Relaxed structures: Pnma MoGe2(001) on P-4m2 InGaSb2(100) [zincblende (110)]

4 cells of MoGe2(001) on 3 of InGaSb2(100), with [100] along [001]; the film is strained by +0.9% and −3.4% in the plane and +0.8% along its normal. The learned potential PET-MAD placed the film on the substrate, for up to three pairs of terminations. DFT then relaxed up to 6 Å on each side of the interface, with the rest of the substrate held and the rest of the film rigid, and the same atoms of each slab alone.

The interface (15 Ga, 48 Ge, 15 In, 24 Mo and 30 Sb atoms), relaxed in r2SCAN+rVV10:
132
Lattice="0 6.3882 0 -13.3339 0 0 0 0 48" pbc="T T F"
Sb -11.119 4.46 7.221
Sb -6.674 4.46 7.221
Sb -2.229 4.46 7.221
In -8.896 5.939 7.971
In -4.452 5.939 7.971
In -0.007 5.939 7.971
Ga -11.106 3.246 9.603
Ga -6.662 3.246 9.603
Ga -2.217 3.246 9.603
Sb -13.331 1.752 9.663
Sb -8.886 1.752 9.663
Sb -4.441 1.752 9.663
In -8.889 0 11.88
In -4.445 0 11.88
In 0 0 11.88
Sb -11.112 4.681 11.88
Sb -6.667 4.681 11.88
Sb -2.222 4.681 11.88
Sb -8.889 1.708 14.103
Sb -4.445 1.708 14.103
Sb 0 1.708 14.103
Ga -11.112 3.194 14.103
Ga -6.667 3.194 14.103
Ga -2.222 3.194 14.103
In -8.889 0 16.325
In -4.445 0 16.325
In 0 0 16.325
Sb -11.112 4.681 16.325
Sb -6.667 4.681 16.325
Sb -2.222 4.681 16.325
Sb -8.889 1.708 18.547
Sb -4.445 1.708 18.547
Sb 0 1.708 18.547
Ga -11.112 3.194 18.547
Ga -6.667 3.194 18.547
Ga -2.222 3.194 18.547
In -8.889 0 20.77
In -4.445 0 20.77
In 0 0 20.77
Sb -11.112 4.681 20.77
Sb -6.667 4.681 20.77
Sb -2.222 4.681 20.77
Sb -4.448 1.859 22.803
Sb -13.272 1.66 23.003
Sb -8.955 1.659 23.002
Ga -11.112 3.239 23.048
Ga -6.76 3.167 22.991
Ga -2.136 3.163 22.988
In -4.438 6.234 24.645
Sb -6.657 4.684 25.198
Sb -2.234 4.664 25.21
In -13.267 6.287 25.214
In -8.96 6.302 25.226
Sb -11.109 4.497 25.486
Sb -4.471 1.571 26.876
Sb -8.191 1.999 26.991
Sb -0.76 1.959 26.986
Ga -6.087 3.803 27.695
Ga -2.862 3.798 27.698
Ga -11.139 3.217 28.047
Ge -11.134 5.741 28.736
Ge -4.465 5.798 28.772
Ge -7.849 5.824 28.857
Ge -1.082 5.824 28.863
Mo -6.202 1.374 28.977
Mo -2.732 1.373 28.975
Mo -12.661 1.306 29.1
Mo -9.607 1.306 29.103
Mo -12.763 4.492 30.34
Mo -9.502 4.495 30.339
Mo -6.143 4.492 30.287
Mo -2.789 4.49 30.288
Ge -4.467 2.509 30.632
Ge -7.854 2.512 30.684
Ge -1.078 2.511 30.684
Ge -11.132 2.509 30.838
Ge -6.141 0.577 31.414
Ge -2.792 0.576 31.413
Ge -12.813 0.536 31.489
Ge -9.452 0.537 31.49
Ge -11.133 5.207 32.195
Ge -7.784 5.201 32.17
Ge -4.466 5.215 32.15
Ge -1.147 5.201 32.17
Ge -6.125 3.287 32.948
Ge -2.807 3.287 32.948
Ge -12.809 3.287 32.982
Ge -9.457 3.287 32.982
Mo -4.466 1.291 33.246
Mo -11.133 1.29 33.299
Mo -7.789 1.292 33.273
Mo -1.143 1.291 33.273
Mo -11.133 4.485 34.658
Mo -7.799 4.485 34.658
Mo -4.466 4.485 34.658
Mo -1.133 4.485 34.658
Ge -12.8 0.094 34.983
Ge -9.466 0.094 34.983
Ge -6.133 0.094 34.983
Ge -2.799 0.094 34.983
Ge -11.133 2.037 35.739
Ge -7.8 2.037 35.739
Ge -4.466 2.037 35.739
Ge -1.133 2.037 35.739
Ge -12.798 3.772 36.513
Ge -9.465 3.772 36.513
Ge -6.131 3.772 36.513
Ge -2.798 3.772 36.513
Ge -11.131 5.695 37.305
Ge -7.798 5.695 37.305
Ge -4.464 5.695 37.305
Ge -1.131 5.695 37.305
Mo -12.8 1.315 37.597
Mo -9.467 1.315 37.597
Mo -6.133 1.315 37.597
Mo -2.8 1.315 37.597
Mo -12.8 4.552 38.964
Mo -9.466 4.552 38.964
Mo -6.133 4.552 38.964
Mo -2.799 4.552 38.964
Ge -11.133 2.566 39.168
Ge -7.8 2.566 39.168
Ge -4.466 2.566 39.168
Ge -1.133 2.566 39.168
Ge -12.794 0.628 40.184
Ge -9.461 0.628 40.184
Ge -6.127 0.628 40.184
Ge -2.794 0.628 40.184
Ge -11.128 5.226 40.961
Ge -7.794 5.226 40.961
Ge -4.461 5.226 40.961
Ge -1.127 5.226 40.961

The strained slab of Pnma MoGe2(001) alone (48 Ge and 24 Mo atoms), relaxed in r2SCAN+rVV10:
72
Lattice="0 6.3882 0 -13.3339 0 0 0 0 25.6" pbc="T T F"
Ge -11.135 5.643 6.712
Ge -7.802 5.643 6.712
Ge -4.468 5.643 6.712
Ge -1.135 5.643 6.712
Mo -12.802 1.087 7.013
Mo -9.468 1.087 7.013
Mo -6.135 1.087 7.013
Mo -2.801 1.087 7.013
Mo -12.802 4.454 8.269
Mo -9.468 4.454 8.269
Mo -6.135 4.454 8.269
Mo -2.801 4.454 8.269
Ge -11.135 2.448 8.462
Ge -7.801 2.448 8.462
Ge -4.468 2.448 8.462
Ge -1.135 2.448 8.462
Ge -12.802 0.529 9.402
Ge -9.468 0.529 9.402
Ge -6.135 0.529 9.402
Ge -2.801 0.529 9.402
Ge -11.135 5.148 10.125
Ge -7.801 5.148 10.125
Ge -4.468 5.148 10.125
Ge -1.135 5.148 10.125
Ge -12.802 3.214 10.848
Ge -9.468 3.214 10.848
Ge -6.135 3.214 10.848
Ge -2.801 3.214 10.848
Mo -11.135 1.211 11.232
Mo -7.801 1.211 11.232
Mo -4.468 1.211 11.232
Mo -1.135 1.211 11.232
Mo -11.135 4.399 12.598
Mo -7.801 4.399 12.598
Mo -4.468 4.399 12.598
Mo -1.135 4.399 12.598
Ge -12.802 0.008 12.923
Ge -9.468 0.008 12.923
Ge -6.135 0.008 12.923
Ge -2.801 0.008 12.923
Ge -11.135 1.951 13.679
Ge -7.802 1.951 13.679
Ge -4.468 1.951 13.679
Ge -1.135 1.951 13.679
Ge -12.8 3.686 14.453
Ge -9.467 3.686 14.453
Ge -6.133 3.686 14.453
Ge -2.8 3.686 14.453
Ge -11.133 5.609 15.246
Ge -7.8 5.609 15.246
Ge -4.466 5.609 15.246
Ge -1.133 5.609 15.246
Mo -12.802 1.229 15.537
Mo -9.469 1.229 15.537
Mo -6.135 1.229 15.537
Mo -2.802 1.229 15.537
Mo -12.802 4.466 16.904
Mo -9.468 4.466 16.904
Mo -6.135 4.466 16.904
Mo -2.801 4.466 16.904
Ge -11.135 2.48 17.108
Ge -7.802 2.48 17.108
Ge -4.468 2.48 17.108
Ge -1.135 2.48 17.108
Ge -12.796 0.542 18.124
Ge -9.463 0.542 18.124
Ge -6.129 0.542 18.124
Ge -2.796 0.542 18.124
Ge -11.13 5.14 18.901
Ge -7.797 5.14 18.901
Ge -4.463 5.14 18.901
Ge -1.13 5.14 18.901

The interface (15 Ga, 48 Ge, 15 In, 24 Mo and 30 Sb atoms), relaxed in r2SCAN+rVV10:
132
Lattice="0 6.3882 0 -13.3339 0 0 0 0 48" pbc="T T F"
Sb -8.892 1.559 6.949
Sb -4.447 1.559 6.949
Sb -0.003 1.559 6.949
Ga -11.115 2.757 7.809
Ga -6.67 2.757 7.809
Ga -2.225 2.757 7.809
In -13.331 0.079 9.381
In -8.887 0.079 9.381
In -4.442 0.079 9.381
Sb -11.112 4.736 9.542
Sb -6.668 4.736 9.542
Sb -2.223 4.736 9.542
Sb -8.889 1.708 11.709
Sb -4.445 1.708 11.709
Sb 0 1.708 11.709
Ga -11.112 3.194 11.709
Ga -6.667 3.194 11.709
Ga -2.222 3.194 11.709
In -8.889 0 13.932
In -4.445 0 13.932
In 0 0 13.932
Sb -11.112 4.681 13.932
Sb -6.667 4.681 13.932
Sb -2.222 4.681 13.932
Sb -8.889 1.708 16.154
Sb -4.445 1.708 16.154
Sb 0 1.708 16.154
Ga -11.112 3.194 16.154
Ga -6.667 3.194 16.154
Ga -2.222 3.194 16.154
In -8.889 0 18.376
In -4.445 0 18.376
In 0 0 18.376
Sb -11.112 4.681 18.376
Sb -6.667 4.681 18.376
Sb -2.222 4.681 18.376
Sb -8.889 1.708 20.599
Sb -4.445 1.708 20.599
Sb 0 1.708 20.599
Ga -11.112 3.194 20.599
Ga -6.667 3.194 20.599
Ga -2.222 3.194 20.599
Sb -11.11 4.797 22.655
Sb -6.59 4.651 22.824
Sb -2.296 4.651 22.824
In -8.799 6.353 22.816
In -0.087 6.354 22.817
In -4.443 0.107 22.952
Ga -11.109 3.136 24.639
Sb -13.297 1.72 25.012
Sb -8.921 1.719 25.011
Ga -6.702 3.208 25.081
Ga -2.182 3.21 25.082
Sb -4.442 1.714 25.342
Sb -11.107 4.563 26.884
Sb -7.276 5.068 26.922
Sb -1.606 5.071 26.922
In -12.818 0.668 27.567
In -9.396 0.667 27.567
In -4.442 0.027 27.719
Ge -4.44 2.55 28.839
Ge -11.107 2.618 28.88
Ge -7.69 2.627 28.924
Ge -1.189 2.628 28.924
Mo -12.866 4.541 29
Mo -9.348 4.541 29
Mo -5.954 4.483 29.171
Mo -2.925 4.483 29.171
Mo -12.793 1.318 30.371
Mo -9.42 1.318 30.371
Mo -6.071 1.331 30.43
Mo -2.808 1.331 30.43
Ge -11.107 5.716 30.64
Ge -7.72 5.724 30.721
Ge -1.159 5.724 30.72
Ge -4.439 5.73 30.878
Ge -12.781 3.8 31.467
Ge -9.432 3.8 31.467
Ge -6.12 3.764 31.572
Ge -2.758 3.764 31.572
Ge -11.106 2.044 32.221
Ge -7.792 2.034 32.247
Ge -1.087 2.034 32.247
Ge -4.439 2.042 32.277
Ge -12.763 0.117 33.002
Ge -9.449 0.117 33.002
Ge -6.117 0.118 33.039
Ge -2.761 0.118 33.039
Mo -11.106 4.505 33.31
Mo -7.787 4.507 33.347
Mo -1.092 4.507 33.347
Mo -4.439 4.513 33.372
Mo -11.106 1.309 34.729
Mo -7.773 1.309 34.729
Mo -4.439 1.309 34.729
Mo -1.106 1.309 34.729
Ge -12.773 3.306 35.054
Ge -9.44 3.306 35.054
Ge -6.106 3.306 35.054
Ge -2.772 3.306 35.054
Ge -11.107 5.249 35.81
Ge -7.773 5.249 35.81
Ge -4.439 5.249 35.81
Ge -1.106 5.249 35.81
Ge -12.772 0.597 36.584
Ge -9.438 0.597 36.584
Ge -6.105 0.597 36.584
Ge -2.771 0.597 36.584
Ge -11.105 2.519 37.376
Ge -7.771 2.519 37.376
Ge -4.438 2.519 37.376
Ge -1.104 2.519 37.376
Mo -12.773 4.527 37.668
Mo -9.44 4.527 37.668
Mo -6.106 4.527 37.668
Mo -2.773 4.527 37.668
Mo -12.773 1.376 39.035
Mo -9.439 1.376 39.035
Mo -6.106 1.376 39.035
Mo -2.772 1.376 39.035
Ge -11.107 5.778 39.239
Ge -7.773 5.778 39.239
Ge -4.44 5.778 39.239
Ge -1.106 5.778 39.239
Ge -12.768 3.84 40.255
Ge -9.434 3.84 40.255
Ge -6.101 3.84 40.255
Ge -2.767 3.84 40.255
Ge -11.101 2.05 41.032
Ge -7.768 2.05 41.032
Ge -4.434 2.05 41.032
Ge -1.101 2.05 41.032

The interface (15 Ga, 48 Ge, 15 In, 24 Mo and 30 Sb atoms), relaxed in r2SCAN+rVV10:
132
Lattice="0 6.3882 0 -13.3339 0 0 0 0 48" pbc="T T F"
Sb -8.892 1.559 6.879
Sb -4.447 1.559 6.879
Sb -0.003 1.559 6.879
Ga -11.115 2.757 7.739
Ga -6.67 2.757 7.739
Ga -2.225 2.757 7.739
In -13.331 0.079 9.311
In -8.887 0.079 9.311
In -4.442 0.079 9.311
Sb -11.112 4.736 9.472
Sb -6.668 4.736 9.472
Sb -2.223 4.736 9.472
Sb -8.889 1.708 11.639
Sb -4.445 1.708 11.639
Sb 0 1.708 11.639
Ga -11.112 3.194 11.639
Ga -6.667 3.194 11.639
Ga -2.222 3.194 11.639
In -8.889 0 13.862
In -4.445 0 13.862
In 0 0 13.862
Sb -11.112 4.681 13.862
Sb -6.667 4.681 13.862
Sb -2.222 4.681 13.862
Sb -8.889 1.708 16.084
Sb -4.445 1.708 16.084
Sb 0 1.708 16.084
Ga -11.112 3.194 16.084
Ga -6.667 3.194 16.084
Ga -2.222 3.194 16.084
In -8.889 0 18.306
In -4.445 0 18.306
In 0 0 18.306
Sb -11.112 4.681 18.306
Sb -6.667 4.681 18.306
Sb -2.222 4.681 18.306
Sb -8.889 1.708 20.529
Sb -4.445 1.708 20.529
Sb 0 1.708 20.529
Ga -11.112 3.194 20.529
Ga -6.667 3.194 20.529
Ga -2.222 3.194 20.529
Sb -11.115 4.776 22.639
Sb -6.638 4.711 22.714
Sb -2.267 4.712 22.709
In -8.853 0.037 22.798
In -0.047 0.032 22.793
In -4.453 0.089 22.85
Ga -11.12 3.223 24.746
Ga -2.246 3.247 24.913
Ga -6.663 3.251 24.922
Sb -8.9 1.795 25.001
Sb -0.008 1.798 24.986
Sb -4.456 1.72 25.181
Sb -11.124 4.864 26.79
Sb -6.691 4.865 27.044
Sb -2.242 4.879 27.013
In -13.328 0.197 27.297
In -8.926 0.211 27.331
In -4.475 0.377 27.771
Ge -4.511 3.416 28.957
Ge -11.174 3.507 29.02
Ge -7.766 3.483 29.034
Ge -1.246 3.511 29.037
Ge -12.71 1.327 29.641
Ge -9.658 1.325 29.65
Ge -6.27 1.417 29.695
Ge -2.726 1.399 29.708
Ge -7.814 5.593 30.818
Ge -4.506 5.595 30.789
Ge -1.208 5.609 30.803
Ge -11.176 5.659 30.773
Mo -12.854 3.668 30.936
Mo -9.494 3.667 30.938
Mo -6.144 3.64 31.049
Mo -2.873 3.641 31.041
Mo -12.841 0.58 32.239
Mo -9.513 0.581 32.243
Mo -6.17 0.576 32.249
Mo -2.848 0.577 32.261
Ge -7.837 2.542 32.688
Ge -4.508 2.54 32.726
Ge -1.18 2.544 32.686
Ge -11.175 2.552 32.673
Ge -12.844 4.495 33.397
Ge -9.509 4.495 33.399
Ge -6.174 4.505 33.438
Ge -2.845 4.504 33.436
Ge -11.177 6.227 34.119
Ge -7.847 6.228 34.122
Ge -4.51 6.227 34.13
Ge -1.171 6.227 34.123
Ge -12.843 1.763 34.914
Ge -9.51 1.763 34.914
Ge -6.176 1.763 34.914
Ge -2.843 1.763 34.914
Mo -11.176 3.76 35.239
Mo -7.843 3.76 35.239
Mo -4.509 3.76 35.239
Mo -1.176 3.76 35.239
Mo -11.177 0.558 36.583
Mo -7.843 0.558 36.583
Mo -4.51 0.558 36.583
Mo -1.177 0.558 36.583
Ge -12.843 4.925 37.023
Ge -9.51 4.925 37.023
Ge -6.176 4.925 37.023
Ge -2.843 4.925 37.023
Ge -11.176 2.967 37.72
Ge -7.842 2.967 37.72
Ge -4.509 2.967 37.72
Ge -1.175 2.967 37.72
Ge -12.841 1.168 38.488
Ge -9.508 1.168 38.488
Ge -6.175 1.168 38.488
Ge -2.841 1.168 38.488
Mo -12.843 3.686 39.576
Mo -9.51 3.686 39.576
Mo -6.176 3.686 39.576
Mo -2.843 3.686 39.576
Ge -11.173 5.656 39.751
Ge -7.84 5.656 39.751
Ge -4.506 5.656 39.751
Ge -1.173 5.656 39.751
Mo -12.842 0.784 40.919
Mo -9.509 0.784 40.919
Mo -6.175 0.784 40.919
Mo -2.842 0.784 40.919
Ge -11.174 2.578 41.138
Ge -7.841 2.578 41.138
Ge -4.507 2.578 41.138
Ge -1.174 2.578 41.138

The strained slab of Pnma MoGe2(001) alone (48 Ge and 24 Mo atoms), relaxed in r2SCAN+rVV10:
72
Lattice="0 6.3882 0 -13.3339 0 0 0 0 25.6" pbc="T T F"
Ge -11.187 3.517 6.543
Ge -7.854 3.538 6.546
Ge -4.52 3.518 6.543
Ge -1.187 3.532 6.544
Ge -12.876 1.662 7.464
Ge -9.525 1.664 7.463
Ge -6.21 1.665 7.463
Ge -2.86 1.662 7.464
Ge -11.181 5.698 8.513
Ge -7.847 5.699 8.513
Ge -4.513 5.698 8.513
Ge -1.18 5.699 8.512
Mo -12.848 3.811 8.798
Mo -9.516 3.812 8.798
Mo -6.181 3.813 8.798
Mo -2.849 3.811 8.798
Mo -12.848 0.695 9.98
Mo -9.513 0.695 9.979
Mo -6.181 0.695 9.979
Mo -2.846 0.695 9.98
Ge -11.181 2.681 10.436
Ge -7.848 2.682 10.436
Ge -4.514 2.681 10.435
Ge -1.181 2.682 10.436
Ge -12.847 4.63 11.186
Ge -9.514 4.631 11.186
Ge -6.18 4.631 11.186
Ge -2.846 4.63 11.186
Ge -11.18 6.366 11.876
Ge -7.847 6.366 11.876
Ge -4.513 6.366 11.876
Ge -1.18 6.366 11.876
Ge -12.847 1.896 12.681
Ge -9.514 1.896 12.681
Ge -6.18 1.896 12.681
Ge -2.847 1.896 12.681
Mo -11.18 3.893 13.006
Mo -7.847 3.893 13.006
Mo -4.513 3.893 13.006
Mo -1.18 3.893 13.006
Mo -11.181 0.691 14.35
Mo -7.847 0.691 14.35
Mo -4.514 0.691 14.35
Mo -1.18 0.691 14.35
Ge -12.847 5.058 14.79
Ge -9.514 5.058 14.79
Ge -6.18 5.058 14.79
Ge -2.847 5.058 14.79
Ge -11.18 3.099 15.486
Ge -7.846 3.099 15.486
Ge -4.513 3.099 15.486
Ge -1.179 3.099 15.486
Ge -12.845 1.301 16.255
Ge -9.512 1.301 16.255
Ge -6.178 1.301 16.255
Ge -2.845 1.301 16.255
Mo -12.847 3.819 17.343
Mo -9.514 3.819 17.343
Mo -6.18 3.819 17.343
Mo -2.847 3.819 17.343
Ge -11.177 5.789 17.517
Ge -7.843 5.789 17.517
Ge -4.51 5.789 17.517
Ge -1.177 5.789 17.517
Mo -12.846 0.917 18.686
Mo -9.513 0.917 18.686
Mo -6.179 0.917 18.686
Mo -2.846 0.917 18.686
Ge -11.178 2.711 18.904
Ge -7.845 2.711 18.904
Ge -4.511 2.711 18.904
Ge -1.178 2.711 18.904
